Relaxed structures from a DFT study of a free-standing (111) film of 5 cation layers cut from rhombohedral (R3) HfO2; indexed on a 5.1 × 5.1 × 5.1 Å cell, 1×2 cell, with 1 × (O²⁻ added on the positive face and O²⁻ taken off on the negative face) per 88 Å² cell, faces named by its polarization as cut

They can include metastable forms, forms that only their symmetry keeps from distorting, and reference structures, such as a clean host or a free molecule. Many lattices were held, and may come from another functional. Learned potentials proposed many of the starting structures, and made any amorphous part.

A film (40 Hf and 80 O atoms), relaxed in r2SCAN+rVV10:
120
Lattice="7.1319 0 0 7.1319 12.3528 0 0 0 28.3" pbc="T T F"
O 9.248 10.234 6.988
O 0.242 0.204 7.322
O 12.074 9.067 7.269
O 2.421 2.92 7.439
O 7.176 6.021 7.38
O 3.698 6.264 7.488
O 3.777 0.316 7.616
O 5.347 3.094 7.641
Hf 5.595 7.35 8.006
O 7.464 8.432 7.977
Hf 1.944 1.113 8.133
Hf 7.601 10.481 8.109
Hf 5.634 0.972 8.201
Hf 3.726 4.296 8.179
Hf 10.83 10.371 8.165
Hf 8.952 7.057 8.277
Hf 7.051 4.234 8.423
O 12.829 11.269 8.709
O 9.022 5.023 8.833
O 7.219 2.167 9.008
O 5.473 5.287 9.095
O 10.161 8.513 9.085
O 9.046 11.486 9.129
O 5.623 7.908 9.918
O 2.256 1.634 10.042
O 5.042 0.911 10.175
O 8.344 6.912 10.226
O 3.696 3.865 10.266
O 7.297 10.076 10.29
O 10.987 10.502 10.401
O 7.31 4.272 10.497
Hf 12.836 11.309 10.942
Hf 9.206 5.109 11.024
O 3.765 6.311 10.964
Hf 11.006 8.36 11.034
O 0.315 0.133 11.06
Hf 7.515 2.132 11.115
Hf 5.398 4.991 11.223
Hf 9.06 11.148 11.183
Hf 7.217 8.234 11.303
Hf 3.737 2.003 11.364
O 9.162 9.095 11.703
O 5.633 2.927 11.753
O 1.943 3.17 12.046
O 5.482 9.363 11.995
O 3.066 0.192 12.127
O 6.489 6.415 12.112
O 9.078 5.854 12.888
O 12.709 12.03 12.878
O 4.633 4.745 13.158
O 10.798 7.944 13.224
O 8.279 10.931 13.165
O 7.259 1.77 13.302
O 7.328 8.359 13.426
O 3.766 2.168 13.495
O 7.301 4.199 13.943
O 10.886 10.378 13.873
Hf 5.622 2.992 13.992
Hf 9.2 9.175 13.963
Hf 3.868 0.019 14.092
Hf 7.37 6.227 14.068
Hf 5.374 9.028 14.107
Hf 1.803 2.824 14.171
Hf 3.559 6.098 14.265
Hf 7.176 12.225 14.265
O 1.983 0.756 14.717
O 5.489 6.942 14.663
O 5.456 1.058 15.033
O 8.974 7.249 14.989
O 2.805 4.309 15.097
O 6.398 10.476 15.09
O 9.07 9.965 15.834
O 5.413 3.748 15.865
O 11.601 8.778 15.964
O 8.165 2.631 16.138
O 7.138 5.807 16.182
O 10.793 11.948 16.271
O 3.625 6.236 16.416
O 0.144 0.01 16.452
O 7.156 8.282 16.674
Hf 2.002 0.824 16.928
O 3.668 2.063 16.935
Hf 5.497 7.085 16.871
Hf 3.649 4.109 17.041
Hf 7.41 10.23 17.034
Hf 5.305 0.678 17.129
Hf 8.788 6.926 17.094
Hf 7.042 3.964 17.196
Hf 10.703 10.006 17.277
O 8.918 4.85 17.713
O 12.649 10.949 17.701
O 5.263 5.175 17.953
O 9.008 11.299 18.031
O 6.348 2.16 18.058
O 9.641 8.445 18.07
O 5.047 8.194 18.469
O 1.723 1.55 18.803
O 7.657 6.735 18.832
O 4.592 0.501 19.116
O 3.485 3.717 19.177
O 7.268 9.841 19.182
O 6.984 4.137 19.368
O 10.82 10.257 19.454
O 10.441 6.156 19.821
Hf 12.752 10.926 19.789
Hf 5.066 4.826 19.942
Hf 7.114 2.032 19.993
Hf 8.77 4.997 19.965
Hf 3.341 1.779 20.139
Hf 11.022 8.126 20.078
Hf 8.953 10.905 20.071
O 14.194 12.282 20.347
Hf 7.211 7.823 20.429
O 5.48 6.67 20.734
O 5.242 2.776 20.764
O 9.076 8.961 20.846
O 8.718 3 20.884
O 2.687 0.097 21.01
O 5.518 9.235 20.967
O 8.107 6.254 21.312

A film (40 Hf and 80 O atoms), relaxed in r2SCAN+rVV10:
120
Lattice="7.1319 0 0 7.1319 12.3528 0 0 0 28.3" pbc="T T F"
O 5.695 4.081 6.993
O 8.508 2.907 7.275
O 3.821 6.406 7.326
O 5.992 9.131 7.439
O 10.754 12.224 7.386
O 0.138 0.116 7.499
O 7.353 6.522 7.617
O 8.919 9.3 7.648
Hf 2.042 1.199 8.014
O 3.906 2.284 7.98
Hf 4.05 4.332 8.114
Hf 5.521 7.32 8.131
Hf 7.275 4.218 8.17
Hf 9.21 7.175 8.202
Hf 7.299 10.502 8.187
Hf 5.393 0.907 8.289
Hf 10.627 10.438 8.431
O 9.274 5.114 8.705
O 12.597 11.228 8.849
O 10.792 8.374 9.009
O 6.599 2.363 9.101
O 5.496 5.339 9.134
O 9.05 11.496 9.103
O 2.066 1.761 9.928
O 5.829 7.859 10.033
O 4.769 0.758 10.234
O 8.618 7.111 10.172
O 3.747 3.917 10.299
O 7.275 10.079 10.274
O 7.432 4.345 10.409
O 10.884 10.481 10.507
Hf 9.283 5.157 10.941
O 0.204 0.166 10.985
Hf 7.454 2.212 11.046
Hf 12.776 11.317 11.043
O 3.898 6.333 11.058
Hf 11.101 8.337 11.118
Hf 5.501 4.981 11.184
Hf 8.977 11.198 11.227
Hf 3.655 2.077 11.324
Hf 7.314 8.214 11.354
O 5.606 2.925 11.726
O 9.207 9.134 11.749
O 1.927 3.212 12.012
O 2.897 0.282 12.142
O 6.629 6.398 12.101
O 5.526 9.381 12.051
O 9.15 5.864 12.862
O 12.636 12.095 12.896
O 4.738 4.773 13.173
O 8.222 10.956 13.174
O 7.257 1.799 13.268
O 10.841 7.973 13.281
O 3.756 2.204 13.454
O 7.346 8.376 13.472
O 7.318 4.22 13.902
O 10.871 10.396 13.89
Hf 5.636 3.028 13.982
Hf 9.212 9.195 13.974
Hf 3.794 0.07 14.109
Hf 1.825 2.862 14.128
Hf 7.435 6.234 14.05
Hf 5.387 9.019 14.187
Hf 3.641 6.089 14.257
Hf 7.135 12.294 14.258
O 5.547 6.966 14.703
O 1.925 0.808 14.814
O 5.409 1.138 15.011
O 9.054 7.26 14.968
O 2.876 4.318 15.078
O 6.367 10.522 15.064
O 5.479 3.699 15.928
O 9.043 9.936 15.892
O 8.181 2.828 16.077
O 10.925 11.856 16.141
O 7.25 5.8 16.16
O 11.734 8.864 16.173
O 7.135 0.02 16.385
O 3.752 6.224 16.419
O 7.211 8.322 16.624
O 3.492 1.991 16.924
Hf 3.78 4.143 17.036
Hf 8.883 6.931 17.035
Hf 5.63 7.104 17
Hf 7.311 10.322 16.992
Hf 5.157 0.709 17.071
Hf 1.625 1.123 17.116
Hf 7.129 4.083 17.273
Hf 10.604 10.145 17.264
O 6.686 2.007 17.815
O 9.082 4.918 17.879
O 8.915 11.519 17.928
O 5.44 5.209 17.992
O 12.464 11.096 18.011
O 9.945 8.259 18.088
O 7.693 6.812 18.68
O 4 3.482 18.943
O 5.343 7.846 18.864
O 7.468 9.77 18.943
O 4.878 0.963 19.198
O 1.655 1.54 19.204
O 7.161 3.941 19.388
O 10.455 10.198 19.426
Hf 6.677 1.888 19.821
Hf 10.8 8.144 19.965
Hf 5.324 4.834 20.064
Hf 8.676 5.458 20.066
O 3.683 6.013 20.092
Hf 8.642 11.178 20.11
Hf 12.06 11.312 20.116
Hf 3.314 2.181 20.284
Hf 7.106 8.264 20.252
O 13.995 12.272 20.467
O 8.979 7.438 20.736
O 6.695 6.089 20.891
O 12.361 9.357 20.887
O 10.404 12.318 20.885
O 5.315 2.917 21
O 2.231 3.686 20.974
O 8.131 9.793 21.307

A film (40 Hf and 80 O atoms), relaxed in r2SCAN+rVV10:
120
Lattice="7.1319 0 0 7.1319 12.3528 0 0 0 28.2" pbc="T T F"
O 7.731 5.353 7.004
O 8.943 9.81 7.224
O 3.621 5.941 7.357
O 12.31 9.236 7.373
O 7.178 12.117 7.372
O 3.639 0.215 7.482
O 2.148 2.783 7.549
O 5.28 2.902 7.485
O 7.146 7.814 7.937
Hf 7.099 9.99 8.008
Hf 5.493 0.734 8.129
Hf 3.67 3.991 8.065
Hf 8.839 6.672 8.096
Hf 1.742 0.837 8.176
Hf 7.164 3.928 8.231
Hf 5.152 7.248 8.174
Hf 10.616 10.175 8.255
O 10.407 8.072 8.685
O 7.119 1.852 8.77
O 5.671 5.276 8.917
O 12.516 11.17 8.984
O 8.98 4.894 9.093
O 9.221 11.484 9.185
O 7.535 9.647 9.928
O 4.015 3.457 9.951
O 5.351 7.731 10.129
O 5.131 1.047 10.205
O 1.922 1.535 10.173
O 8.628 7.14 10.245
O 7.159 3.811 10.403
O 10.748 9.947 10.401
Hf 10.488 7.938 10.935
Hf 7.046 1.779 10.961
Hf 5.289 4.77 11.044
O 3.569 5.852 10.952
O 7.135 12.052 10.99
Hf 8.839 10.95 11.101
Hf 12.31 11.303 11.095
Hf 8.724 5.121 11.163
Hf 3.533 1.948 11.31
Hf 7.039 8.134 11.267
O 6.853 6.026 11.667
O 10.465 12.181 11.682
O 5.404 2.892 12.008
O 8.918 9.051 11.992
O 2.272 3.452 12.084
O 5.848 9.662 12.062
O 11.259 7.695 12.796
O 7.686 1.514 12.867
O 8.919 5.916 13.111
O 12.492 12.09 13.102
O 5.077 5.163 13.209
O 8.632 11.357 13.257
O 3.588 1.81 13.439
O 7.144 7.997 13.399
O 7.148 3.904 13.905
Hf 6.934 5.978 13.925
O 10.681 10.075 13.861
Hf 10.52 12.13 13.93
Hf 1.719 2.822 14.048
Hf 5.255 9.004 14.027
Hf 5.155 3.176 14.119
Hf 8.672 9.356 14.12
Hf 7.029 0.009 14.232
Hf 10.636 6.199 14.184
O 3.291 4.087 14.645
O 6.809 10.284 14.649
O 5.36 7.094 14.924
O 1.773 0.921 14.993
O 9.537 7.774 14.992
O 5.865 1.536 15.065
O 7.698 5.737 15.801
O 11.229 11.876 15.815
O 5.391 3.974 16.056
O 8.901 10.119 16.087
O 8.629 3.23 16.225
O 12.096 9.395 16.178
O 3.591 6.074 16.327
O 7.098 12.194 16.42
O 7.141 8.181 16.539
O 3.527 1.974 16.841
Hf 3.394 4.076 16.877
Hf 8.858 7.084 16.936
Hf 6.872 10.162 16.904
Hf 5.191 0.829 16.984
Hf 1.546 1.227 17.047
Hf 5.183 7.406 17.044
Hf 7.081 4.275 17.181
Hf 10.528 10.365 17.232
O 6.802 2.119 17.627
O 10.473 8.268 17.809
O 9.501 12.02 17.95
O 9.03 5.177 17.971
O 5.859 5.748 17.989
O 12.411 11.272 18.028
O 4.156 3.771 18.716
O 7.735 10.136 18.738
O 8.179 7.366 18.763
O 5.654 8.286 18.843
O 4.94 1.213 19.074
O 1.641 1.74 19.265
O 7.184 4.065 19.277
O 10.459 10.302 19.408
Hf 6.7 2.099 19.711
Hf 5.498 5.11 19.944
O 3.879 6.316 19.94
Hf 8.866 5.818 20.039
Hf 11.035 8.416 19.97
Hf 8.767 11.588 19.987
Hf 3.417 2.482 20.119
Hf 12.109 11.549 20.068
Hf 7.381 8.65 20.195
O 6.871 0.131 20.383
O 3.364 0.23 20.806
O 2.431 4.026 20.832
O 6.899 6.341 20.756
O 5.343 3.158 20.887
O 9.246 7.771 20.87
O 12.492 9.664 20.881
O 8.239 10.191 21.196

A film (40 Hf and 80 O atoms), relaxed in r2SCAN+rVV10:
120
Lattice="7.1319 0 0 7.1319 12.3528 0 0 0 28.2" pbc="T T F"
O 11.671 9.22 7.01
O 7.513 5.804 7.149
O 7.01 0.1 7.229
O 8.844 9.386 7.292
O 3.566 0.149 7.442
O 2.372 2.781 7.36
O 10.382 6.266 7.353
O 5.185 3.059 7.507
Hf 8.576 7.339 7.933
Hf 5.333 1.049 7.993
Hf 1.619 1.073 8.037
O 6.718 8.328 7.982
Hf 3.479 4.301 8.111
Hf 4.832 7.507 8.071
Hf 7.16 10.343 8.129
Hf 10.541 10.386 8.119
Hf 6.902 4.263 8.25
O 5.287 5.467 8.638
O 8.772 11.481 8.733
O 7.15 2.162 8.838
O 12.495 11.103 8.888
O 10.383 8.324 9.033
O 8.846 4.666 9.073
O 4.716 1.097 9.88
O 8.09 7.083 9.861
O 2.005 1.223 10.124
O 3.984 3.833 10.079
O 7.537 9.96 10.113
O 5.386 7.463 10.212
O 10.472 10.458 10.313
O 6.758 4.219 10.359
O 6.924 0.158 10.857
Hf 5.145 5.452 10.891
O 10.394 6.345 10.939
Hf 8.793 11.58 10.898
Hf 7.222 2.211 11.023
Hf 8.627 5.365 10.996
Hf 12.24 11.579 10.971
Hf 10.771 8.429 11.099
Hf 3.554 2.193 11.225
Hf 7.059 8.314 11.208
O 8.903 3.357 11.599
O 12.487 9.59 11.613
O 3.44 0.089 11.909
O 6.937 6.237 11.933
O 5.472 2.466 12.023
O 8.984 8.682 11.987
O 4.611 4.937 12.774
O 8.203 11.154 12.787
O 7.796 1.665 13.027
O 11.352 7.86 13.061
O 9.086 5.348 13.167
O 12.674 11.571 13.152
O 3.362 2.164 13.346
O 6.917 8.345 13.338
O 6.957 4.218 13.831
O 10.526 10.413 13.798
Hf 8.838 3.342 13.873
Hf 12.412 9.552 13.854
Hf 3.757 0.141 14.043
Hf 5.179 3.285 13.98
Hf 7.324 6.31 14.033
Hf 8.732 9.471 13.959
Hf 3.619 6.227 14.145
Hf 0.074 0.083 14.16
O 5.469 1.295 14.596
O 9.044 7.475 14.554
O 3.492 4.153 14.906
O 7.044 10.356 14.88
O 1.984 0.302 14.995
O 5.54 6.474 14.959
O 11.827 9.062 15.747
O 8.289 2.826 15.763
O 7.947 5.698 15.943
O 11.453 11.912 16.016
O 5.658 3.296 16.136
O 9.2 9.49 16.091
O 7.025 0.078 16.325
O 10.605 6.252 16.298
O 7.051 8.272 16.608
Hf 5.386 1.275 16.828
O 3.49 2.117 16.773
Hf 8.93 7.433 16.793
Hf 5.269 7.393 16.872
Hf 1.711 1.156 16.99
Hf 3.881 4.206 17.012
Hf 7.393 10.374 16.969
Hf 7.378 4.155 17.116
Hf 10.825 10.34 17.131
O 5.642 5.416 17.537
O 9.093 11.527 17.619
O 7.14 2.065 17.911
O 10.682 8.199 17.875
O 9.274 4.38 17.985
O 12.764 10.542 17.991
O 8.311 6.727 18.547
O 4.799 0.68 18.665
O 8.055 9.583 18.743
O 4.53 3.599 18.898
O 5.721 7.467 19.028
O 2.098 1.203 19.107
O 7.212 4.154 19.281
O 10.648 10.241 19.281
Hf 5.675 5.457 19.621
Hf 7.512 2.178 19.947
Hf 8.93 5.418 19.946
Hf 11.1 8.267 19.891
Hf 8.982 11.355 19.91
Hf 12.401 11.392 19.925
Hf 3.864 2.042 20.035
O 3.825 5.961 20.139
O 14.254 12.34 20.057
Hf 7.519 8.418 20.264
O 2.117 3.258 20.658
O 9.363 7.685 20.711
O 5.527 9.412 20.708
O 7.165 6.205 20.841
O 10.776 12.293 20.82
O 5.711 2.24 20.858
O 8.279 10.069 21.19
